Relaxed structures: I4/mmm TiH2(101) on Pm-3m LuMg(100)

5 cells of TiH2(101) on 3 of LuMg(100), with [10-1] along [011]; the film is strained by −0.1% and −1.4% in the plane and +0.7% along its normal. The learned potential PET-MAD placed the film on the substrate, for up to three pairs of terminations. DFT then relaxed up to 6 Å on each side of the interface, with the rest of the substrate held and the rest of the film rigid, and the same atoms of each slab alone.

The interface (40 H, 12 Lu, 12 Mg and 20 Ti atoms), relaxed in r2SCAN+rVV10:
84
Lattice="3.7097 3.7097 0 -7.4193 3.7097 0 0 0 38.4" pbc="T T F"
Mg -1.854 1.851 7.214
Mg -5.564 5.561 7.214
Mg -1.854 5.561 7.214
Lu -7.418 3.709 9.114
Lu -3.709 3.709 9.114
Lu 0.001 3.709 9.114
Mg -1.853 1.853 10.964
Mg -5.563 5.562 10.964
Mg -1.853 5.562 10.964
Lu 0 0 12.779
Lu -3.71 3.71 12.779
Lu 0 3.71 12.779
Mg -1.855 1.855 14.634
Mg 1.855 1.855 14.634
Mg -1.855 5.564 14.634
Lu -3.737 3.685 16.483
Lu -0.011 3.712 16.478
Lu -3.707 7.412 16.483
Mg -1.819 1.832 18.299
Mg 1.825 1.896 18.3
Mg -1.914 5.509 18.258
Lu -3.768 3.66 20.12
Lu -0.091 3.852 20.167
Lu -3.576 7.338 20.165
H -1.807 3.398 21.784
H -4.035 5.626 21.782
H -4.709 2.726 21.856
H 0.254 1.042 22.045
H 1.022 3.986 22.05
Ti -2.275 5.159 22.569
Ti -3.074 2.118 22.698
Ti -5.323 4.366 22.689
Ti -0.222 2.783 22.89
Ti 2.765 3.504 22.889
H 1.504 2.274 23.45
H -3.566 3.873 23.365
H -0.645 4.57 23.416
H -2.867 6.79 23.413
H -1.452 1.521 23.451
H -5.344 4.294 24.648
H -2.365 5.073 24.604
H -3.143 2.095 24.651
H -0.189 2.812 24.744
H 2.792 3.54 24.744
Ti -3.618 3.82 25.302
Ti -0.686 4.56 25.341
Ti -2.879 6.751 25.34
Ti -1.449 1.563 25.381
Ti 1.545 2.277 25.378
H 0.275 1.029 26.01
H -4.886 2.551 25.991
H -1.939 3.283 26
H 1.013 4.001 26.01
H -4.154 5.497 26
H -1.465 1.51 27.282
H 1.502 2.252 27.282
H -3.691 3.736 27.282
H -0.723 4.478 27.282
H -2.949 6.703 27.282
Ti 0.238 0.991 27.917
Ti -1.988 3.217 27.917
Ti 0.98 3.959 27.917
Ti -4.214 5.442 27.917
Ti -1.246 6.184 27.917
H -3.252 1.95 28.589
H -0.284 2.692 28.589
H 2.684 3.433 28.589
H -5.477 4.176 28.589
H -2.51 4.917 28.589
H 0.173 0.926 29.825
H -2.053 3.152 29.825
H 0.915 3.893 29.825
H -4.279 5.377 29.825
H -1.311 6.119 29.825
Ti -3.314 1.89 30.434
Ti -0.346 2.632 30.434
Ti 2.622 3.374 30.434
Ti -5.54 4.116 30.434
Ti -2.572 4.858 30.434
H -1.593 1.386 31.227
H 1.375 2.128 31.227
H -3.819 3.612 31.227
H -0.851 4.354 31.227
H -3.077 6.58 31.227

The strained slab of I4/mmm TiH2(101) alone (40 H and 20 Ti atoms), relaxed in r2SCAN+rVV10:
60
Lattice="3.7097 3.7097 0 -7.4193 3.7097 0 0 0 22.4" pbc="T T F"
H 0.421 1.217 6.487
H -4.773 2.7 6.487
H -1.805 3.442 6.487
H 1.163 4.184 6.487
H -4.031 5.668 6.487
Ti -3.05 2.198 7.338
Ti -0.082 2.94 7.338
Ti 2.886 3.682 7.338
Ti -5.275 4.424 7.338
Ti -2.308 5.166 7.338
H -1.345 1.675 7.95
H 1.623 2.417 7.95
H -3.571 3.901 7.95
H -0.604 4.643 7.95
H -2.829 6.869 7.95
H -3.112 2.124 9.217
H -0.144 2.866 9.217
H 2.824 3.608 9.217
H -5.338 4.35 9.217
H -2.37 5.092 9.217
Ti -1.406 1.601 9.911
Ti 1.562 2.343 9.911
Ti -3.632 3.827 9.911
Ti -0.664 4.569 9.911
Ti -2.89 6.795 9.911
H 0.297 1.077 10.556
H -4.896 2.561 10.556
H -1.929 3.303 10.556
H 1.039 4.045 10.556
H -4.154 5.529 10.556
H -1.486 1.507 11.828
H 1.482 2.249 11.828
H -3.712 3.733 11.828
H -0.744 4.475 11.828
H -2.97 6.701 11.828
Ti 0.217 0.988 12.463
Ti -2.008 3.214 12.463
Ti 0.959 3.956 12.463
Ti -4.234 5.44 12.463
Ti -1.266 6.182 12.463
H -3.272 1.947 13.136
H -0.304 2.689 13.136
H 2.663 3.431 13.136
H -5.498 4.173 13.136
H -2.53 4.915 13.136
H 0.152 0.923 14.371
H -2.074 3.149 14.371
H 0.894 3.891 14.371
H -4.3 5.375 14.371
H -1.332 6.117 14.371
Ti -3.334 1.887 14.98
Ti -0.367 2.629 14.98
Ti 2.601 3.371 14.98
Ti -5.56 4.113 14.98
Ti -2.592 4.855 14.98
H -1.613 1.383 15.773
H 1.354 2.125 15.773
H -3.839 3.609 15.773
H -0.871 4.351 15.773
H -3.097 6.577 15.773

The interface (40 H, 12 Lu, 12 Mg and 20 Ti atoms), relaxed in r2SCAN+rVV10:
84
Lattice="3.7097 3.7097 0 -7.4193 3.7097 0 0 0 38.4" pbc="T T F"
Lu 0.003 0.003 7.254
Lu -3.706 3.712 7.254
Lu 0.003 3.712 7.254
Mg -1.853 1.858 9.078
Mg 1.857 1.858 9.078
Mg -1.853 5.568 9.078
Lu -0.003 0.002 10.904
Lu -3.712 3.712 10.904
Lu -0.003 3.712 10.904
Mg -1.855 1.855 12.73
Mg 1.855 1.855 12.73
Mg -1.855 5.564 12.73
Lu 0 0 14.585
Lu -3.71 3.71 14.585
Lu 0 3.71 14.585
Mg -1.856 1.85 16.404
Mg 1.849 1.855 16.407
Mg -1.836 5.582 16.409
Lu -3.677 3.739 18.233
Lu -0.005 3.706 18.265
Lu 3.705 3.709 18.263
Mg -1.948 1.788 20.192
Mg -5.62 5.48 20.189
Mg -1.691 5.734 20.16
H -0.048 0.731 21.941
H 0.709 3.685 21.942
H -2.283 2.853 21.988
H -4.587 5.159 21.99
H -1.606 5.834 22.097
Ti -0.512 2.429 22.672
Ti 2.405 3.223 22.674
Ti -5.808 3.888 22.704
Ti -2.876 4.564 22.685
Ti 0.157 5.346 22.704
H -4.103 3.338 23.348
H -1.124 4.104 23.341
H -3.338 6.316 23.341
H -1.819 1.19 23.366
H 1.168 1.912 23.365
H -0.598 2.384 24.605
H 2.367 3.126 24.606
H -5.805 3.858 24.621
H -2.839 4.595 24.605
H 0.134 5.341 24.62
Ti -1.85 1.127 25.283
Ti 1.111 1.873 25.285
Ti -4.085 3.348 25.293
Ti -1.117 4.088 25.289
Ti -3.347 6.315 25.288
H -0.15 0.6 25.94
H -2.38 2.824 25.939
H 0.589 3.571 25.94
H -4.608 5.049 25.939
H -1.641 5.79 25.938
H -1.922 1.042 27.219
H 1.046 1.784 27.219
H -4.148 3.268 27.219
H -1.18 4.01 27.219
H -3.406 6.235 27.219
Ti -0.219 0.523 27.854
Ti -2.445 2.748 27.854
Ti 0.523 3.49 27.854
Ti -4.671 4.974 27.854
Ti -1.703 5.716 27.854
H -0.741 2.223 28.527
H 2.227 2.965 28.527
H -5.934 3.707 28.527
H -2.967 4.449 28.527
H 0.001 5.191 28.527
H -0.284 0.458 29.762
H -2.51 2.683 29.762
H 0.458 3.425 29.762
H -4.736 4.909 29.762
H -1.768 5.651 29.762
Ti -0.803 2.164 30.371
Ti 2.165 2.906 30.371
Ti -5.996 3.648 30.371
Ti -3.029 4.39 30.371
Ti -0.061 5.132 30.371
H 0.918 1.66 31.164
H -4.276 3.144 31.164
H -1.308 3.886 31.164
H 1.66 4.628 31.164
H -3.534 6.112 31.164
